Relaxed structures: amorphous Zr64Sr21La15 oxide

A learned potential made each cell by melting and quenching, and DFT then relaxed it at 0 K.

A cell of the glass, with its volume free (La6O65Sr8Zr24), relaxed in r2SCAN+rVV10:
103
Lattice="11.4087 0 0 0 11.4087 0 0 0 11.4087" pbc="T T T"
O 10.159 2.981 0.061
O 4.713 8.45 0.05
Zr 5.132 6.29 0.179
Zr 5.008 10.426 0.319
O 1.148 6.582 0.421
Zr 2.622 8.295 0.378
Sr 8.995 0.761 0.599
Zr 2.492 1.12 0.605
O 4.519 4.479 0.626
O 7.037 5.427 0.603
O 4.583 1.154 0.683
O 2.959 10.356 0.743
O 8.54 7.901 0.847
O 1.431 3.003 0.898
O 0.645 9.006 0.888
O 7.032 2.091 1.554
O 3.478 6.821 1.59
O 9.788 5.748 1.895
Zr 11.318 7.143 1.904
O 5.976 7.363 2.126
La 2.775 4.537 2.207
O 5.927 10.769 2.209
Zr 7.782 6.331 2.256
O 2.354 1.078 2.586
Zr 5.514 1.46 2.626
La 10.946 3.476 2.564
O 10.349 1.278 2.687
Sr 0.597 10.765 2.712
O 0.945 5.933 3.001
Zr 4.331 7.46 3.334
O 8.967 10.21 3.339
O 4.29 2.957 3.387
Zr 7.014 9.602 3.444
O 11.371 8.504 3.476
O 2.78 8.777 3.619
O 7.943 7.81 3.839
O 7.418 5.164 3.9
O 1.546 3.355 3.979
O 4.398 0.333 4.3
O 3.832 5.864 4.306
O 6.667 1.824 4.383
La 9.005 1.11 4.486
Zr 9.698 8.53 4.546
Zr 2.735 1.896 4.564
O 9.736 3.465 4.616
O 5.255 8.814 4.561
O 1.764 0.032 5.101
Sr 1.437 7.142 5.121
Zr 3.392 10.083 5.066
La 5.551 4.234 5.159
O 10.318 6.631 5.181
O 7.11 10.551 5.17
Zr 8.927 5.087 5.498
Zr 5.82 0.716 5.907
O 4.476 2.244 6.212
O 10.371 0.86 6.301
O 9.817 9.234 6.308
O 1.917 2.251 6.522
O 2.417 9.134 6.528
O 7.4 4.074 6.619
O 7.913 6.756 6.643
La 6.336 8.49 6.768
O 4.751 10.517 6.76
O 5.385 5.897 6.979
Zr 0.816 0.615 7.066
Sr 0.754 4.185 7.172
O 7.275 0.816 7.313
O 9.846 4.868 7.33
Sr 10.054 7.291 7.664
O 1.738 6.482 7.789
Sr 9.342 10.816 7.911
O 2.688 0.284 8.016
Sr 8.924 2.634 8.047
O 3.203 4.201 8.106
Zr 7.133 5.527 8.18
O 4.46 8.125 8.158
Zr 3.461 2.207 8.27
Zr 3.263 9.747 8.329
Zr 3.891 6.101 8.35
O 0.295 10.534 8.449
O 0.035 2.053 8.538
O 7.341 9.672 8.574
O 5.277 1.901 9.029
Zr 6.477 0.133 9.139
O 8.095 7.053 9.362
O 7.813 4.15 9.466
O 5.536 5.664 9.612
O 0.326 4.693 9.73
O 4.634 10.696 9.717
Zr 1.137 6.53 9.766
O 10.963 7.756 9.858
O 2.048 8.889 9.868
O 7.804 1.302 9.978
O 2.506 2.135 10.117
O 3.186 6.572 10.295
Zr 0.433 2.754 10.431
Zr 0.222 9.934 10.378
O 9.629 10.141 10.397
Zr 8.149 8.781 10.515
Sr 9.374 5.365 10.809
La 6.253 3.152 10.941
O 6.956 10.368 11.073
O 0.607 0.38 11.287

A cell of the glass, with its volume free (La6O65Sr8Zr24), relaxed in r2SCAN+rVV10:
103
Lattice="11.4281 0 0 0 11.4281 0 0 0 11.4281" pbc="T T T"
O 4.865 3.109 0.697
La 0.682 5.223 0.68
Sr 8.513 7.153 0.757
O 1.76 9.532 0.839
O 5.791 11.42 0.816
Zr 3.871 10.638 0.882
O 0.809 1.162 1.117
Sr 3.334 7.455 1.124
Zr 7.916 11.119 1.113
O 7.394 4.804 1.166
O 10.073 4.426 1.266
O 9.953 11.302 1.369
O 1.839 3.48 1.831
O 5.094 5.906 1.776
O 3.466 0.998 1.885
O 7.727 1.603 1.959
Zr 5.661 1.729 2.172
O 4.236 9.424 2.426
O 1.723 6.287 2.525
Sr 11.296 9.946 2.83
O 7.742 10.056 2.764
Zr 1.634 1.657 2.95
La 3.526 4.507 2.987
Sr 9.529 3.107 3.133
Zr 6.636 5.264 3.076
O 7.849 7.043 3.144
O 5.684 3.509 3.272
La 6.008 8.772 3.707
O 5.646 0.662 3.768
O 1.361 0.011 4.131
O 0.088 2.269 4.101
O 5.409 6.375 4.342
O 2.988 2.473 4.417
O 10.636 7.969 4.444
O 8.01 4.697 4.507
Sr 7.797 0.227 4.702
La 0.994 6.305 4.741
O 10.466 5.135 4.773
Zr 9.026 6.69 4.802
O 10.145 10.79 4.996
Sr 3.8 0.02 5.067
O 2.951 5.107 5.179
O 3.425 8.14 5.542
Zr 11.296 0.897 5.617
O 9.352 2.037 5.637
O 6.05 10.098 5.66
O 8.461 8.485 5.79
Zr 4.469 6.402 6.142
Zr 3.084 3.233 6.329
Zr 8.989 3.992 6.25
Zr 10.445 9.135 6.299
O 0.671 7.721 6.624
O 0.649 10.387 6.691
O 4.745 4.431 6.824
O 8.972 6.016 6.766
O 1.607 1.781 6.923
O 4.483 1.763 7.033
O 6.035 7.346 6.992
Zr 7.014 9.159 7.131
Zr 2.371 8.65 7.18
O 7.408 3.495 7.398
O 3.133 10.735 7.388
O 1.696 4.441 7.49
O 8.523 10.561 7.714
O 10.877 1.048 7.763
O 10.269 3.801 7.837
O 3.173 6.891 7.916
O 10.349 8.606 8.273
Zr 0.54 2.95 8.415
Zr 5.539 3.263 8.383
Zr 1.242 11.322 8.412
La 8.571 1.432 8.475
Sr 10.94 6.223 8.474
Zr 4.591 0.204 8.578
Sr 7.342 5.952 8.608
O 5.655 9.918 8.628
O 6.206 1.378 8.95
O 3.473 3.155 9.018
O 7.728 8.306 8.982
O 1.833 9.392 9.036
Zr 2.901 5.247 9.242
O 5.005 5.141 9.303
Zr 9.221 9.564 9.663
O 1.031 1.451 9.783
O 11.249 10.618 9.933
O 1.107 4.163 10.014
O 6.967 3.79 10.121
O 9.281 5.628 10.24
O 3.515 0.259 10.251
Zr 6.093 8.707 10.314
O 8.811 0.043 10.442
O 9.888 2.459 10.42
O 1.369 6.903 10.37
Zr 0.821 8.822 10.673
O 6.34 6.837 10.871
O 10.302 8.443 11.136
O 4.321 9.058 11.07
Zr 10.813 0.786 11.175
La 2.762 2.399 11.219
Zr 8.758 4.017 11.168
O 3.328 5.197 11.265
Zr 5.499 4.9 11.372
O 7.649 9.34 11.375

A cell of the glass, with its volume free (La6O65Sr8Zr24), relaxed in r2SCAN+rVV10:
103
Lattice="11.4101 0 0 0 11.4101 0 0 0 11.4101" pbc="T T T"
O 9.085 0.652 0.116
O 5.222 8.79 0.334
O 6.364 0.953 0.482
Sr 8.838 5.322 0.551
O 1.019 3.727 0.747
Zr 7.185 8.278 0.751
O 3.893 3.435 0.941
O 2.768 10.803 0.883
O 10.937 6.559 1.031
Zr 2.612 4.889 1.099
Zr 9.894 10.315 1.127
O 0.253 0.033 1.333
O 9.863 2.93 1.254
Sr 2.285 1.686 1.356
O 7.265 3.497 1.549
O 1.694 8.07 1.479
Zr 7.909 1.607 1.724
O 3.93 6.555 1.799
O 8.957 8.495 1.761
O 6.9 6.48 1.882
Sr 4.966 10.851 1.914
Zr 1.596 9.999 2.288
O 9.02 0.042 2.618
Zr 11.236 3.975 2.665
O 11.042 9.424 2.73
O 1.688 5.254 2.834
Zr 10.343 7.421 2.899
O 6.302 8.98 2.853
O 9.731 5.458 3.04
O 6.66 1.129 3.248
O 0.97 2.437 3.222
Zr 2.442 7.191 3.245
Zr 5.639 7.182 3.196
O 3.234 9.129 3.379
O 3.887 0.89 3.761
La 10.888 0.761 3.907
Sr 7.667 4.285 3.866
O 9.777 2.917 4.093
O 0.681 7.282 4.309
O 1.343 10.782 4.274
Sr 7.832 10.241 4.35
O 3.984 6.735 4.5
O 9.251 8.004 4.497
O 6.626 6.363 4.828
Zr 5.531 1.653 4.864
O 4.733 3.742 4.918
O 0.298 4.552 4.935
Sr 2.312 2.918 5.169
La 3.38 10.639 5.356
O 7.098 2.613 5.613
O 5.901 11.216 5.734
Sr 11.241 9.186 5.814
O 9.737 11.143 5.753
Zr 4.598 5.418 5.926
Zr 10.304 3.441 6.012
Zr 8.356 7.008 5.991
O 0.09 1.779 6.229
Zr 0.826 6.073 6.204
O 8.789 4.9 6.443
O 7.674 8.904 6.411
O 3.849 1.471 6.545
O 2.702 5.119 6.536
O 10.442 6.983 6.703
O 1.783 7.892 6.843
O 4.603 9.059 6.853
Zr 6.314 9.959 7.428
Zr 10.169 0.577 7.519
O 11.408 4.647 7.541
O 5.859 5.541 7.478
O 9.37 2.514 7.655
La 7.115 3.291 7.774
O 8.309 6.977 8.061
Zr 3.058 8.638 8.153
O 11.118 10.307 8.172
O 2.846 10.671 8.206
Zr 4.008 1.159 8.524
Zr 9.71 5.493 8.496
O 8.391 11.14 8.462
O 5.684 0.009 8.923
O 5.089 2.78 9.006
O 6.678 8.744 8.965
O 4.374 7.43 9.081
Zr 6.466 6.665 9.155
La 9.238 8.883 9.172
O 7.739 4.91 9.43
O 11.146 1.409 9.528
Sr 1.285 3.71 9.49
O 10.779 6.929 9.497
O 2.562 1.58 9.838
O 7.849 2.225 10.002
O 10.306 4.268 10.072
O 2.249 8.591 10.115
La 1.243 10.975 10.076
Zr 7.331 0.226 10.216
Zr 9.82 2.396 10.612
O 7.944 7.218 10.702
O 5.334 5.941 10.813
O 2.206 6.02 10.867
Zr 0.561 7.466 11.036
O 10.962 9.292 10.997
La 5.816 3.6 11.119
Zr 3.915 7.454 11.079
O 8.044 9.919 11.174

A cell of the glass, with its volume free (La4O62Sr8Zr24), relaxed in r2SCAN+rVV10:
98
Lattice="11.2418 0 0 0 11.2418 0 0 0 11.2418" pbc="T T T"
O 2.711 0.511 0.007
O 11.026 7.121 0.031
O 4.042 7.654 0.028
O 10.866 11.015 0.076
Zr 10.388 9.035 0.451
O 7.885 2.828 0.55
Zr 9.537 1.335 0.683
Sr 2.999 3.091 0.902
O 5.419 3.615 0.884
Zr 7.066 10.014 1.046
O 5.425 0.218 1.094
O 0.659 1.651 1.33
Zr 1.501 10.808 1.26
Sr 11.142 5.013 1.359
O 8.619 8.793 1.549
Zr 6.327 1.961 1.645
Zr 6.993 4.992 1.784
O 2.24 6.993 1.876
Zr 4.28 7.763 2.055
O 3.059 9.54 2.121
O 7.833 0.46 2.226
O 0.088 9.526 2.272
O 5.681 9.25 2.44
O 8.791 5.513 2.488
O 5.67 6.249 2.639
O 9.84 2.034 2.765
Zr 4.298 10.974 2.919
O 2.194 0.444 3.136
O 6.927 3.286 3.114
O 1.465 3.722 3.131
O 4.842 1.759 3.165
Zr 0.691 1.902 3.349
La 8.542 7.681 3.782
La 1.48 8.255 3.772
O 3.786 7.553 4.042
Zr 8.734 0.521 4.064
Sr 8.873 3.858 4.515
O 4.026 4.275 4.569
O 10.677 7.78 4.7
O 8.498 9.961 4.734
Zr 5.597 2.909 4.796
Zr 5.092 6.201 4.79
O 4.546 10.693 4.816
O 10.605 0.861 4.878
O 6.649 7.411 5.058
O 7.467 1.566 5.227
Zr 2.094 4.231 5.273
O 6.484 4.616 5.296
O 1.76 2.125 5.385
O 11.235 4.075 5.451
O 9.001 5.932 5.552
O 1.695 6.251 5.611
O 1.747 9.051 6.04
Zr 10.842 6.242 6.117
Sr 5.976 9.367 6.271
La 2.791 11.162 6.332
Sr 10.465 9.773 6.434
Zr 11.213 2.075 6.511
O 5.405 2.289 6.738
O 4.534 6.777 6.688
O 9.299 2.718 6.93
Sr 7.216 6.008 7.117
Zr 2.795 7.681 7.173
O 2.669 4.152 7.3
O 0.609 0.354 7.371
Zr 7.474 1.421 7.396
O 10.506 7.666 7.578
O 8.872 11.193 7.749
O 3.803 9.244 7.819
O 10.991 5.276 7.936
O 7.253 8.333 8.072
O 3.224 1.036 8.228
O 6.385 11.139 8.157
O 0.376 2.914 8.309
Zr 4.091 2.892 8.331
O 5.355 4.649 8.808
O 7.739 2.771 8.897
Zr 9.684 3.627 8.878
O 2.052 6.785 8.914
O 8.562 5.437 9.031
Zr 1.468 4.675 9.137
Zr 7.892 9.911 9.102
Zr 10.098 6.703 9.335
La 1.077 1.065 9.603
Sr 5.651 7.142 9.64
O 2.552 3.083 9.769
O 5.222 2.181 9.88
O 9.41 8.659 9.881
Sr 4.555 10.957 9.862
Zr 6.47 3.749 10.193
O 10.825 4.784 10.225
O 10.147 2.216 10.304
O 6.408 9.325 10.539
O 8.265 11.146 10.965
O 1.963 5.205 11.098
Zr 2.056 7.276 11.095
O 1.334 9.191 11.084
O 6.846 5.596 11.164

A cell of the glass, with its volume free (La6O62Sr7Zr23), relaxed in r2SCAN+rVV10:
98
Lattice="11.2066 0 0 0 11.2066 0 0 0 11.2066" pbc="T T T"
O 9.752 8.928 0.014
Zr 3.303 0.835 0.088
O 4.218 7.759 0.14
O 1.55 2.283 0.208
O 9.806 2.691 0.262
O 5.055 11.016 0.345
O 3.39 5.079 0.427
Sr 6.327 6.399 0.357
La 10.584 6.46 0.379
O 8.072 0.183 0.77
O 6.552 3.955 1.142
O 4.133 2.366 1.302
Zr 8.511 3.823 1.293
O 2.106 10.893 1.267
Zr 8.316 9.407 1.422
Zr 2.343 3.603 1.561
O 0.799 8.256 1.58
O 0.722 4.96 1.849
Sr 11.096 0.953 1.993
La 2.59 6.839 2.028
La 6.184 0.953 2.234
O 9.173 7.687 2.372
O 9.422 5.09 2.567
O 8.207 2.405 2.785
O 6.238 6.766 2.806
O 6.736 9.837 2.787
O 9.596 10.236 2.796
O 1.78 2.223 3.013
O 3.839 8.613 3.021
Sr 5.223 4.38 3.105
Zr 2.821 10.351 3.108
O 2.884 4.661 3.267
Zr 10.902 8.622 3.262
O 0.812 10.401 3.514
O 4.256 0.393 3.66
Zr 8.132 6.33 3.73
O 0.918 6.935 3.838
Zr 0.087 5.08 3.928
Zr 5.708 8.47 3.861
O 7.162 4.707 4.467
O 6.684 1.265 4.65
Zr 2.532 2.796 4.8
Zr 8.052 2.88 4.81
O 9.957 3.578 4.776
O 7.587 7.963 4.789
O 9.846 6.387 4.881
Sr 8.359 10.51 4.922
O 4.441 3.258 5.1
O 2.585 9.868 5.142
O 10.582 9.169 5.328
O 0.492 1.386 5.404
O 1.156 4.099 5.43
O 5.974 9.849 5.48
Zr 4.955 0.489 5.742
Zr 0.797 10.662 5.672
O 5.04 7.312 5.76
O 3.021 1.264 6.139
O 9.015 1.486 6.149
Zr 10.789 2.808 6.594
Zr 9.867 7.493 6.597
Sr 5.432 4.842 6.718
Zr 6.622 8.191 6.791
La 2.953 8.272 6.805
O 7.559 3.574 6.904
O 0.671 7.446 7.01
O 8.572 9.049 6.981
O 5.771 1.427 7.335
O 10.547 4.84 7.256
O 7.718 6.563 7.25
O 4.15 10.499 7.318
O 1.294 10.413 7.613
Zr 7.653 1.702 7.768
O 1.141 2.275 8.038
Zr 2.823 0.554 8.089
O 2.675 5.679 8.066
Zr 0.699 5.925 8.405
O 9.765 2.502 8.512
O 6.202 8.912 8.626
La 8.676 4.814 8.721
O 9.98 7.055 8.748
O 8.27 0.032 8.85
O 3.751 8.108 8.893
La 8.457 8.933 9.341
O 5.305 5.477 9.39
O 3.523 1.836 9.529
O 7.483 2.52 9.705
Zr 0.276 2.576 9.82
Zr 3.5 6.337 9.832
O 11.173 4.589 9.895
O 3.078 10.501 9.887
O 1.387 6.897 10.187
Zr 4.901 9.307 10.223
O 10.855 0.573 10.37
Zr 8.895 1.096 10.431
Sr 5.265 3.286 10.366
Sr 0.939 9.511 10.525
O 8.538 5.446 11.075
O 6.89 8.747 11.201

A cell of the glass, with its volume free (La6O65Sr8Zr24), relaxed in r2SCAN+rVV10:
103
Lattice="11.4319 0 0 0 11.4319 0 0 0 11.4319" pbc="T T T"
O 2.231 6.356 0.011
Zr 9.566 5.093 0.084
O 10.318 9.971 0.227
Sr 4.782 6.477 0.347
Zr 2.555 9.944 0.399
O 1.364 0.112 0.593
O 7.067 1.657 0.567
O 10.411 1.375 0.719
Zr 6.028 11.366 0.797
O 5.247 4.142 0.905
O 10.707 6.625 0.877
La 0.93 2.725 1.169
O 7.881 4.196 1.203
Sr 8.417 8.67 1.237
O 4.171 10.654 1.532
O 10.263 3.816 1.629
O 1.467 8.753 1.645
Zr 1.118 6.548 1.663
Zr 10.79 11.026 1.825
Zr 8.814 2.242 1.868
O 8.866 0.206 2.368
O 6.448 10.183 2.5
Zr 6.283 4.402 2.579
O 1.311 4.75 2.623
O 5.898 6.459 2.636
O 3.038 7.041 2.739
O 2.548 2.393 2.817
O 6.919 2.547 3.197
O 10.142 9.498 3.189
O 0.329 0.775 3.351
Zr 4.651 10.158 3.539
O 2.497 10.357 3.528
O 0.27 7.186 3.593
O 9.441 2.508 3.84
O 4.606 4.434 3.798
Zr 1.919 8.474 3.804
Sr 10.529 4.715 3.946
Zr 2.24 0.876 4.091
Zr 4.499 6.48 4.113
O 4.401 0.524 4.2
Zr 2.561 3.956 4.196
O 7.748 4.936 4.333
La 7.982 10.563 4.292
O 8.254 8.152 4.715
O 3.87 8.498 4.691
Zr 10.371 8.379 4.858
Zr 7.689 2.895 5.083
O 2.886 5.744 5.197
O 0.817 3.502 5.324
O 3.144 2.399 5.436
O 5.822 10.032 5.351
La 10.528 1.313 5.596
O 0.865 8.754 5.556
O 7.842 0.935 5.744
Zr 7.886 6.414 5.664
O 10.024 6.508 5.805
O 5.755 6.858 5.781
O 1.403 0.618 5.963
O 9.702 10.116 6.003
La 5.122 0.923 6.369
O 6.208 2.971 6.443
O 9.183 3.297 6.419
Sr 1.18 6.408 6.642
Zr 4.908 8.651 6.641
Zr 1.798 2.412 7.141
O 3.085 8.01 7.361
O 7.698 5.771 7.541
Sr 1.697 10.175 7.467
O 4.323 10.378 7.735
O 11.272 2.038 7.756
Sr 5.18 4.767 7.765
O 3.73 2.601 7.909
O 1.347 4.274 8.01
Zr 9.014 10.222 7.984
La 10.254 4.193 8.241
O 6.909 10.948 8.177
Sr 7.662 1.937 8.319
O 5.796 8.118 8.43
O 10.944 9.974 8.52
O 2.061 0.919 8.829
O 9.283 0.482 8.933
O 1.148 6.767 9.03
O 8.505 8.593 9.011
O 3.642 5.811 9.351
Zr 7.731 6.746 9.372
Zr 2.947 7.709 9.358
Zr 5.673 9.966 9.402
O 9.653 6.048 9.528
O 5.647 2.538 9.591
Zr 3.678 1.78 9.74
La 11.282 0.395 9.935
Zr 1.835 4.909 9.901
O 6.255 5.375 9.951
O 1.766 9.37 10.041
O 8.588 3.627 10.078
Sr 10.901 8.133 10.14
O 4.67 0.094 10.53
O 0.02 4.305 10.656
O 4.182 8.7 10.72
O 2.612 3.129 10.761
Zr 6.649 3.621 10.939
O 6.852 10.002 11.112
O 8.065 6.695 11.41
